Relaxed crystal structures

MgZnO2 (Pna21), relaxed in r2SCAN:
{"group": "Pna2_1", "cell": {"a": 5.645, "b": 6.495, "c": 5.153}, "sites": [["Zn", "4a", 0.0825, 0.1251, 0], ["Mg", "4a", 0.0864, 0.6249, -0.0002], ["O", "4a", 0.0824, 0.1267, 0.3857], ["O", "4a", 0.083, 0.6232, 0.3834]]}

Mg2ZnO3 (I4/mmm), relaxed in r2SCAN:
{"group": "I4/mmm", "cell": {"a": 2.991, "c": 12.667}, "sites": [["Zn", "2a", 0, 0, 0], ["Mg", "4e", 0, 0, 0.3343], ["O", "2b", 0, 0, 0.5], ["O", "4e", 0, 0, 0.1681]]}

Mg2ZnO3 (P4/mmm), relaxed in r2SCAN:
{"group": "P4/mmm", "cell": {"a": 4.228, "c": 12.683}, "sites": [["Zn", "1a", 0, 0, 0], ["Zn", "1c", 0.5, 0.5, 0], ["Zn", "2g", 0, 0, 0.3333], ["Mg", "4i", 0, 0.5, 0.1666], ["Mg", "2h", 0.5, 0.5, 0.3342], ["Mg", "2e", 0, 0.5, 0.5], ["O", "2f", 0, 0.5, 0], ["O", "2g", 0, 0, 0.1662], ["O", "2h", 0.5, 0.5, 0.1691], ["O", "4i", 0, 0.5, 0.3336], ["O", "1b", 0, 0, 0.5], ["O", "1d", 0.5, 0.5, 0.5]]}

Mg4Zn3O7 (I4/mmm), relaxed in r2SCAN:
{"group": "I4/mmm", "cell": {"a": 2.996, "c": 29.607}, "sites": [["Zn", "2a", 0, 0, 0], ["Zn", "4e", 0, 0, 0.1433], ["Mg", "4e", 0, 0, 0.2861], ["Mg", "4e", 0, 0, 0.4284], ["O", "4e", 0, 0, 0.0716], ["O", "4e", 0, 0, 0.215], ["O", "4e", 0, 0, 0.357], ["O", "2b", 0, 0, 0.5]]}

Mg4Zn3O7 (C2/m), relaxed in r2SCAN:
{"group": "C2/m", "cell": {"a": 9.482, "b": 4.227, "c": 6.687, "beta": 97.94}, "sites": [["Zn", "2a", 0, 0, 0], ["Zn", "4i", 0.1427, 0, 0.4268], ["Mg", "4i", 0.7128, 0, 0.1436], ["Mg", "4i", 0.4279, 0, 0.2864], ["O", "2b", 0, 0.5, 0], ["O", "4i", 0.218, 0, 0.1422], ["O", "4i", 0.925, 0, 0.2844], ["O", "4i", 0.6394, 0, 0.4257]]}

Mg4Zn3O7 (P63), relaxed in r2SCAN:
{"group": "P6_3", "cell": {"a": 8.617, "c": 5.141}, "sites": [["Mg", "2b", "1/3", "2/3", 0], ["Mg", "6c", 0.0457, 0.8066, 0.004], ["Zn", "6c", 0.6195, 0.5252, 0.0022], ["O", "2b", "1/3", "2/3", 0.3854], ["O", "6c", 0.0454, 0.8101, 0.3888], ["O", "6c", 0.6193, 0.5234, 0.3888]]}
